Relaxed structures from a DFT study of interstitial Fe at the Frank partial of interstitial type in Si (Fd-3m)

They can include metastable forms and reference structures, such as a clean host or a free molecule. Learned potentials proposed many of the starting structures, and made any amorphous part.

The defect in the dipole's cell (FeSi624, charge -2, net moment 2 μB), relaxed in r2SCAN:
625
Lattice="20.0514 -20.3168 -0.0005 20.2121 20.3168 -0.0013 0 0 15.3992" pbc="T T T"
Si 25.35 -12.401 0.019
Si 18.632 -9.756 0.019
Si 14.106 -9.132 0.007
Si 20.882 -9.019 0.037
Si 14.132 -6.745 0.044
Si 25.578 6.767 0.041
Si 18.811 9.02 0.037
Si 25.603 9.161 0.003
Si 21.062 9.765 0.017
Si 14.337 12.404 0.016
Si 25.365 -10.059 0.054
Si 27.652 -9.533 0.097
Si 27.648 -7.154 0.108
Si 20.906 -6.67 0.075
Si 29.916 -6.581 0.113
Si 23.184 -5.997 0.092
Si 16.365 -5.883 0.066
Si 29.935 -4.192 0.139
Si 23.225 -3.628 0.128
Si 16.384 -3.506 0.116
Si 25.508 -2.941 0.144
Si 11.806 -2.798 0.12
Si 18.66 -2.734 0.123
Si 21.047 2.744 0.123
Si 23.326 3.515 0.112
Si 16.459 3.608 0.136
Si 23.345 5.896 0.064
Si 16.504 5.984 0.096
Si 9.777 6.558 0.128
Si 18.785 6.669 0.076
Si 12.043 7.14 0.115
Si 12.042 9.52 0.095
Si 14.325 10.059 0.055
Si 25.445 -0.533 0.248
Si 18.713 -0.364 0.187
Si 27.725 0.016 0.217
Si 20.986 0.372 0.183
Si 14.172 2.9 0.165
Si 27.997 2.866 0.153
Si 9.758 4.163 0.175
Si 14.18 0.482 0.279
Si 11.921 -0.288 0.425
Fe 29.358 1.161 1.215
Si 8.299 -1.34 1.473
Si 6.011 -1.139 1.599
Si 33.691 -1.127 1.642
Si 33.778 1.132 1.622
Si 31.546 1.5 1.606
Si 35.815 -1.942 1.735
Si 5.95 1.122 1.656
Si 3.84 1.951 1.741
Si 37.802 1.987 1.738
Si 22.08 18.345 1.733
Si 19.736 -19.146 1.754
Si 17.547 -15.986 1.842
Si 6.403 -4.773 1.841
Si 8.519 -3.634 1.843
Si 22.138 16.002 1.835
Si 19.931 19.157 1.751
Si 24.112 -16.066 1.87
Si 19.745 -15.202 1.858
Si 26.438 -13.257 1.943
Si 13.078 -13.146 1.881
Si 19.741 -12.869 1.9
Si 15.259 -12.195 1.896
Si 21.978 -12.147 1.92
Si 15.263 -9.841 1.93
Si 10.8 -9.55 1.897
Si 17.492 -9.003 1.949
Si 10.869 -7.181 1.891
Si 33.321 -4.719 1.889
Si 35.621 -4.245 1.866
Si 31.209 3.777 1.9
Si 6.358 4.735 1.898
Si 33.326 4.854 1.861
Si 28.832 7.226 1.892
Si 22.214 9.023 1.944
Si 28.897 9.594 1.897
Si 24.445 9.874 1.925
Si 17.713 12.156 1.916
Si 24.454 12.235 1.887
Si 19.95 12.88 1.896
Si 26.637 13.217 1.868
Si 13.249 13.268 1.938
Si 19.942 15.213 1.853
Si 28.739 -10.447 2.025
Si 22.001 -9.812 1.959
Si 24.279 -9.19 1.982
Si 31.001 -7.504 2.027
Si 24.303 -6.828 2.014
Si 17.513 -6.643 1.988
Si 26.586 -6.212 2.037
Si 12.976 -6.005 1.973
Si 19.774 -5.88 2.004
Si 12.977 -3.577 2.035
Si 19.811 -3.517 2.044
Si 15.232 -2.722 2.048
Si 24.485 2.735 2.04
Si 19.894 3.527 2.044
Si 26.735 3.608 2.027
Si 19.929 5.891 2.003
Si 26.729 6.035 1.975
Si 13.113 6.207 2.043
Si 22.193 6.659 1.984
Si 15.394 6.829 2.018
Si 8.692 7.491 2.038
Si 15.416 9.193 1.981
Si 17.694 9.819 1.958
Si 10.957 10.436 2.023
Si 26.628 -3.805 2.069
Si 28.921 -3.19 2.115
Si 22.098 -2.796 2.057
Si 22.128 -0.419 2.113
Si 17.575 0.427 2.12
Si 17.605 2.802 2.063
Si 10.794 3.156 2.135
Si 13.074 3.802 2.08
Si 15.312 -0.33 2.175
Si 24.393 0.339 2.166
Si 10.878 0.72 2.425
Si 28.854 -0.778 2.456
Si 8.826 -0.069 3.335
Si 30.859 0.134 3.388
Si 5.033 -1.932 3.546
Si 32.525 -1.558 3.586
Si 2.877 -1.164 3.648
Si 7.15 1.593 3.576
Si 34.672 1.965 3.586
Si 20.752 -18.344 3.684
Si 36.822 -1.139 3.662
Si 2.838 1.15 3.666
Si 36.817 1.177 3.665
Si 18.912 18.355 3.679
Si 20.822 -16.001 3.778
Si 23.041 -15.266 3.798
Si 16.463 -15.212 3.779
Si 23.071 -12.952 3.842
Si 16.417 -12.888 3.817
Si 18.633 -12.092 3.831
Si 11.947 -10.205 3.824
Si 9.718 -6.53 3.805
Si 5.196 -4.222 3.756
Si 9.745 -4.146 3.791
Si 32.244 -3.855 3.814
Si 7.443 3.878 3.819
Si 29.943 4.218 3.825
Si 34.506 4.257 3.772
Si 29.973 6.592 3.819
Si 32.102 7.754 3.807
Si 27.751 10.25 3.822
Si 21.066 12.107 3.824
Si 27.808 12.611 3.799
Si 23.283 12.911 3.807
Si 16.619 12.96 3.838
Si 23.239 15.234 3.766
Si 16.644 15.275 3.795
Si 18.862 16.011 3.773
Si 25.352 -12.398 3.868
Si 25.369 -10.055 3.904
Si 18.638 -9.751 3.87
Si 27.655 -9.527 3.946
Si 14.101 -9.137 3.858
Si 20.888 -9.011 3.888
Si 14.13 -6.748 3.895
Si 20.916 -6.66 3.925
Si 23.196 -5.978 3.942
Si 16.363 -5.884 3.917
Si 23.343 5.898 3.913
Si 16.504 5.983 3.945
Si 18.785 6.669 3.924
Si 25.573 6.776 3.894
Si 18.811 9.02 3.885
Si 25.601 9.168 3.856
Si 12.042 9.52 3.945
Si 21.063 9.765 3.865
Si 14.326 10.059 3.903
Si 14.338 12.404 3.863
Si 27.654 -7.146 3.959
Si 29.922 -6.574 3.971
Si 29.938 -4.184 4.013
Si 23.241 -3.604 3.979
Si 16.384 -3.507 3.966
Si 25.528 -2.899 4.002
Si 11.806 -2.798 3.97
Si 18.66 -2.734 3.973
Si 18.714 -0.364 4.036
Si 20.988 0.373 4.031
Si 21.047 2.744 3.972
Si 27.907 2.817 3.954
Si 14.173 2.899 4.014
Si 23.326 3.517 3.959
Si 16.459 3.608 3.985
Si 9.758 4.162 4.025
Si 9.778 6.558 3.978
Si 12.044 7.14 3.964
Si 25.521 -0.482 4.114
Si 14.18 0.482 4.127
Si 11.921 -0.289 4.274
Si 27.783 0.283 4.258
Si 8.296 -1.34 5.323
Si 31.384 1.379 5.365
Si 6.008 -1.139 5.45
Si 33.726 -1.101 5.521
Si 5.948 1.122 5.507
Si 33.67 1.161 5.473
Si 19.746 -19.148 5.61
Si 35.834 -1.939 5.596
Si 3.837 1.951 5.593
Si 37.816 1.986 5.6
Si 22.079 18.344 5.583
Si 19.93 19.156 5.601
Si 24.112 -16.066 5.72
Si 17.554 -15.987 5.697
Si 19.75 -15.201 5.71
Si 13.059 -13.184 5.726
Si 15.245 -12.214 5.745
Si 10.798 -9.55 5.747
Si 10.869 -7.181 5.74
Si 6.402 -4.771 5.692
Si 33.329 -4.725 5.74
Si 35.625 -4.242 5.717
Si 8.518 -3.634 5.693
Si 31.173 3.678 5.712
Si 6.358 4.735 5.747
Si 33.292 4.805 5.702
Si 28.821 7.231 5.749
Si 28.895 9.598 5.749
Si 24.452 12.237 5.738
Si 19.951 12.88 5.746
Si 26.635 13.218 5.719
Si 19.943 15.212 5.703
Si 22.139 16.001 5.685
Si 26.439 -13.257 5.792
Si 19.744 -12.868 5.751
Si 21.98 -12.146 5.77
Si 15.255 -9.855 5.779
Si 22.003 -9.81 5.809
Si 24.28 -9.188 5.831
Si 17.487 -9.01 5.798
Si 17.511 -6.648 5.837
Si 12.975 -6.005 5.823
Si 26.727 6.027 5.819
Si 22.192 6.66 5.834
Si 22.212 9.024 5.795
Si 15.417 9.192 5.83
Si 17.695 9.818 5.808
Si 24.442 9.878 5.777
Si 17.714 12.154 5.766
Si 13.254 13.263 5.788
Si 28.74 -10.446 5.874
Si 31.005 -7.505 5.88
Si 24.304 -6.825 5.864
Si 26.586 -6.209 5.886
Si 19.773 -5.882 5.853
Si 26.622 -3.802 5.919
Si 12.976 -3.577 5.885
Si 19.81 -3.519 5.893
Si 22.097 -2.794 5.907
Si 15.23 -2.722 5.898
Si 24.476 2.732 5.893
Si 17.605 2.803 5.913
Si 19.893 3.528 5.893
Si 26.732 3.591 5.878
Si 13.075 3.8 5.929
Si 19.928 5.892 5.853
Si 13.114 6.205 5.891
Si 15.395 6.828 5.867
Si 8.693 7.492 5.887
Si 10.958 10.435 5.874
Si 28.9 -3.157 5.964
Si 22.125 -0.419 5.962
Si 15.31 -0.33 6.024
Si 24.39 0.338 6.011
Si 17.573 0.428 5.967
Si 10.795 3.155 5.984
Si 28.809 -0.715 6.262
Si 10.88 0.72 6.274
Si 8.827 -0.068 7.183
Si 30.845 0.085 7.204
Si 5.029 -1.931 7.398
Si 32.522 -1.578 7.438
Si 7.152 1.593 7.425
Si 34.644 1.953 7.42
Si 20.752 -18.346 7.542
Si 2.871 -1.165 7.501
Si 36.832 -1.139 7.523
Si 2.838 1.149 7.52
Si 36.797 1.176 7.509
Si 18.919 18.355 7.535
Si 20.824 -16.002 7.63
Si 23.042 -15.267 7.649
Si 16.452 -15.218 7.625
Si 5.195 -4.22 7.607
Si 9.744 -4.147 7.641
Si 34.494 4.244 7.617
Si 27.806 12.61 7.65
Si 23.238 15.236 7.617
Si 16.646 15.274 7.645
Si 18.864 16.011 7.624
Si 23.071 -12.953 7.692
Si 16.412 -12.894 7.665
Si 25.352 -12.398 7.718
Si 18.628 -12.095 7.679
Si 11.944 -10.214 7.672
Si 18.635 -9.754 7.719
Si 14.098 -9.143 7.707
Si 20.886 -9.012 7.737
Si 14.129 -6.752 7.744
Si 9.717 -6.531 7.655
Si 32.246 -3.869 7.663
Si 7.443 3.878 7.668
Si 29.946 4.18 7.656
Si 29.974 6.567 7.659
Si 25.572 6.767 7.742
Si 32.097 7.74 7.653
Si 18.811 9.02 7.737
Si 25.599 9.162 7.704
Si 21.062 9.764 7.717
Si 27.747 10.249 7.673
Si 21.065 12.107 7.676
Si 14.341 12.402 7.714
Si 23.281 12.912 7.66
Si 16.621 12.959 7.688
Si 25.368 -10.056 7.753
Si 27.655 -9.529 7.795
Si 27.653 -7.148 7.806
Si 20.914 -6.661 7.774
Si 29.918 -6.567 7.814
Si 23.194 -5.979 7.791
Si 16.361 -5.887 7.765
Si 23.238 -3.603 7.828
Si 16.382 -3.509 7.815
Si 11.805 -2.798 7.82
Si 18.657 -2.735 7.821
Si 21.044 2.745 7.822
Si 27.892 2.813 7.818
Si 23.321 3.518 7.812
Si 16.461 3.608 7.836
Si 23.339 5.898 7.764
Si 16.505 5.984 7.796
Si 9.778 6.557 7.827
Si 18.785 6.668 7.776
Si 12.045 7.135 7.812
Si 12.045 9.513 7.791
Si 14.327 10.057 7.753
Si 29.934 -4.17 7.851
Si 25.524 -2.897 7.852
Si 18.709 -0.365 7.883
Si 20.981 0.373 7.877
Si 14.173 2.899 7.865
Si 9.758 4.162 7.874
Si 25.513 -0.477 7.964
Si 14.18 0.482 7.977
Si 11.921 -0.289 8.124
Si 27.77 0.295 8.103
Si 8.299 -1.339 9.172
Si 31.369 1.359 9.19
Si 6.011 -1.139 9.298
Si 33.656 1.155 9.318
Si 35.825 -1.94 9.447
Si 33.714 -1.108 9.376
Si 5.953 1.123 9.357
Si 3.843 1.951 9.442
Si 22.075 18.346 9.438
Si 19.729 -19.148 9.461
Si 17.546 -15.99 9.544
Si 6.402 -4.77 9.542
Si 8.518 -3.633 9.543
Si 37.792 1.982 9.451
Si 33.286 4.798 9.549
Si 22.138 16.002 9.537
Si 19.924 19.156 9.461
Si 24.113 -16.066 9.57
Si 19.743 -15.204 9.558
Si 26.438 -13.259 9.641
Si 13.056 -13.191 9.574
Si 19.74 -12.871 9.6
Si 15.241 -12.218 9.592
Si 21.977 -12.149 9.619
Si 15.253 -9.858 9.628
Si 10.797 -9.557 9.595
Si 17.484 -9.013 9.646
Si 10.867 -7.185 9.589
Si 33.33 -4.731 9.591
Si 35.625 -4.244 9.566
Si 31.172 3.659 9.554
Si 6.359 4.734 9.597
Si 28.825 7.214 9.594
Si 22.213 9.022 9.646
Si 28.895 9.587 9.595
Si 24.444 9.873 9.627
Si 17.713 12.156 9.618
Si 24.453 12.235 9.588
Si 19.95 12.88 9.597
Si 26.634 13.22 9.569
Si 13.254 13.258 9.638
Si 19.941 15.213 9.555
Si 28.739 -10.451 9.722
Si 22 -9.814 9.658
Si 24.277 -9.192 9.68
Si 31.006 -7.518 9.715
Si 24.3 -6.829 9.712
Si 17.508 -6.65 9.686
Si 26.582 -6.216 9.734
Si 12.975 -6.008 9.672
Si 19.77 -5.885 9.702
Si 12.975 -3.579 9.734
Si 19.805 -3.521 9.742
Si 15.23 -2.723 9.747
Si 24.469 2.73 9.746
Si 19.897 3.527 9.747
Si 26.724 3.589 9.737
Si 19.929 5.891 9.704
Si 26.724 6.023 9.673
Si 13.114 6.206 9.742
Si 22.193 6.658 9.688
Si 15.394 6.829 9.718
Si 8.692 7.489 9.736
Si 15.417 9.193 9.682
Si 17.694 9.819 9.659
Si 10.959 10.426 9.716
Si 26.619 -3.81 9.763
Si 28.899 -3.167 9.805
Si 22.09 -2.798 9.755
Si 22.11 -0.421 9.808
Si 17.572 0.427 9.817
Si 17.607 2.802 9.765
Si 10.794 3.155 9.834
Si 13.075 3.801 9.78
Si 15.309 -0.331 9.874
Si 24.368 0.335 9.854
Si 28.81 -0.722 10.079
Si 10.88 0.72 10.124
Si 8.828 -0.069 11.034
Si 30.83 0.095 11.054
Si 5.035 -1.932 11.246
Si 32.5 -1.576 11.292
Si 2.879 -1.164 11.349
Si 7.154 1.593 11.276
Si 34.61 1.946 11.279
Si 20.754 -18.346 11.384
Si 36.806 -1.14 11.384
Si 2.84 1.15 11.366
Si 36.77 1.176 11.363
Si 18.899 18.357 11.391
Si 20.821 -16.003 11.478
Si 23.04 -15.269 11.497
Si 16.448 -15.221 11.473
Si 23.068 -12.956 11.54
Si 16.409 -12.897 11.512
Si 18.625 -12.098 11.528
Si 11.944 -10.215 11.521
Si 9.717 -6.531 11.503
Si 5.196 -4.221 11.457
Si 9.744 -4.146 11.49
Si 32.244 -3.873 11.51
Si 7.444 3.878 11.519
Si 29.951 4.172 11.503
Si 34.489 4.242 11.464
Si 29.977 6.561 11.507
Si 32.098 7.74 11.501
Si 27.75 10.247 11.519
Si 21.066 12.107 11.525
Si 27.807 12.609 11.497
Si 23.282 12.911 11.508
Si 16.618 12.961 11.54
Si 23.238 15.235 11.466
Si 16.643 15.277 11.497
Si 18.86 16.012 11.475
Si 25.349 -12.403 11.567
Si 25.364 -10.062 11.602
Si 18.632 -9.757 11.567
Si 27.65 -9.538 11.643
Si 14.098 -9.144 11.555
Si 20.883 -9.017 11.586
Si 14.128 -6.752 11.593
Si 20.909 -6.667 11.623
Si 29.919 -6.605 11.647
Si 23.187 -5.988 11.64
Si 16.361 -5.888 11.615
Si 23.345 5.896 11.618
Si 16.504 5.984 11.646
Si 18.785 6.668 11.626
Si 25.577 6.766 11.599
Si 18.811 9.02 11.586
Si 25.601 9.16 11.556
Si 12.042 9.518 11.643
Si 21.062 9.765 11.567
Si 14.326 10.059 11.605
Si 14.338 12.404 11.568
Si 27.647 -7.161 11.653
Si 29.939 -4.228 11.666
Si 23.229 -3.613 11.675
Si 16.381 -3.509 11.665
Si 25.513 -2.916 11.695
Si 11.806 -2.799 11.669
Si 18.657 -2.736 11.672
Si 18.707 -0.365 11.734
Si 20.977 0.372 11.728
Si 21.051 2.744 11.678
Si 27.898 2.796 11.667
Si 14.173 2.9 11.714
Si 23.334 3.515 11.675
Si 16.459 3.608 11.686
Si 9.758 4.162 11.724
Si 9.778 6.558 11.677
Si 12.044 7.138 11.663
Si 25.483 -0.497 11.796
Si 14.181 0.482 11.828
Si 27.73 0.26 11.9
Si 11.922 -0.289 11.974
Si 8.3 -1.34 13.022
Si 6.012 -1.139 13.149
Si 31.311 1.349 13.079
Si 5.951 1.123 13.206
Si 33.607 1.157 13.178
Si 19.738 -19.148 13.302
Si 35.783 -1.931 13.309
Si 33.659 -1.104 13.251
Si 3.841 1.951 13.291
Si 37.804 1.984 13.284
Si 22.081 18.344 13.283
Si 19.933 19.157 13.303
Si 24.112 -16.066 13.42
Si 17.546 -15.989 13.391
Si 19.742 -15.205 13.407
Si 13.059 -13.185 13.423
Si 19.737 -12.873 13.449
Si 15.243 -12.215 13.441
Si 10.8 -9.552 13.444
Si 10.869 -7.182 13.437
Si 6.403 -4.773 13.391
Si 33.323 -4.721 13.446
Si 35.618 -4.239 13.417
Si 8.519 -3.634 13.393
Si 31.174 3.662 13.408
Si 6.358 4.734 13.447
Si 33.285 4.803 13.395
Si 28.834 7.221 13.442
Si 28.897 9.59 13.442
Si 24.453 12.235 13.437
Si 19.95 12.88 13.446
Si 26.637 13.217 13.418
Si 19.941 15.213 13.403
Si 22.138 16.001 13.385
Si 26.438 -13.258 13.492
Si 21.974 -12.154 13.468
Si 15.254 -9.856 13.477
Si 21.993 -9.821 13.508
Si 24.27 -9.204 13.529
Si 17.485 -9.012 13.496
Si 17.508 -6.65 13.536
Si 12.976 -6.006 13.521
Si 26.739 6.014 13.524
Si 22.193 6.659 13.537
Si 22.213 9.023 13.495
Si 15.416 9.193 13.532
Si 17.694 9.818 13.508
Si 24.444 9.875 13.476
Si 17.713 12.155 13.466
Si 13.248 13.266 13.491
Si 28.739 -10.449 13.574
Si 31.001 -7.509 13.573
Si 24.287 -6.847 13.561
Si 26.565 -6.243 13.582
Si 19.77 -5.886 13.552
Si 26.598 -3.849 13.604
Si 12.976 -3.577 13.584
Si 19.806 -3.522 13.592
Si 28.887 -3.278 13.6
Si 22.092 -2.802 13.606
Si 15.231 -2.722 13.598
Si 24.499 2.724 13.607
Si 17.605 2.803 13.614
Si 19.893 3.527 13.595
Si 26.773 3.576 13.607
Si 13.074 3.802 13.63
Si 19.929 5.891 13.554
Si 13.113 6.207 13.593
Si 15.394 6.829 13.568
Si 8.692 7.491 13.587
Si 10.956 10.433 13.571
Si 22.108 -0.425 13.657
Si 15.311 -0.33 13.725
Si 24.367 0.328 13.697
Si 17.574 0.428 13.67
Si 10.794 3.156 13.684
Si 28.788 -0.893 13.762
Si 10.88 0.72 13.974
Si 8.828 -0.069 14.884
Si 30.618 0.101 14.919
Si 5.034 -1.932 15.096
Si 7.153 1.593 15.125
Si 34.646 1.967 15.087
Si 20.752 -18.345 15.232
Si 32.393 -1.524 15.151
Si 2.877 -1.164 15.198
Si 36.825 -1.137 15.215
Si 2.838 1.15 15.215
Si 36.797 1.18 15.198
Si 18.913 18.356 15.23
Si 20.821 -16.002 15.327
Si 23.04 -15.267 15.348
Si 16.451 -15.216 15.322
Si 5.196 -4.222 15.306
Si 9.745 -4.147 15.34
Si 34.49 4.256 15.314
Si 27.809 12.607 15.347
Si 23.238 15.235 15.316
Si 16.642 15.275 15.343
Si 18.86 16.011 15.323
Si 23.069 -12.954 15.391
Si 16.411 -12.892 15.363
Si 18.627 -12.097 15.378
Si 11.954 -10.194 15.371
Si 9.719 -6.532 15.354
Si 32.238 -3.842 15.361
Si 7.443 3.878 15.369
Si 29.996 4.25 15.364
Si 30.01 6.614 15.358
Si 32.12 7.771 15.353
Si 27.752 10.245 15.369
Si 21.066 12.107 15.374
Si 23.282 12.911 15.358
Si 16.618 12.96 15.387
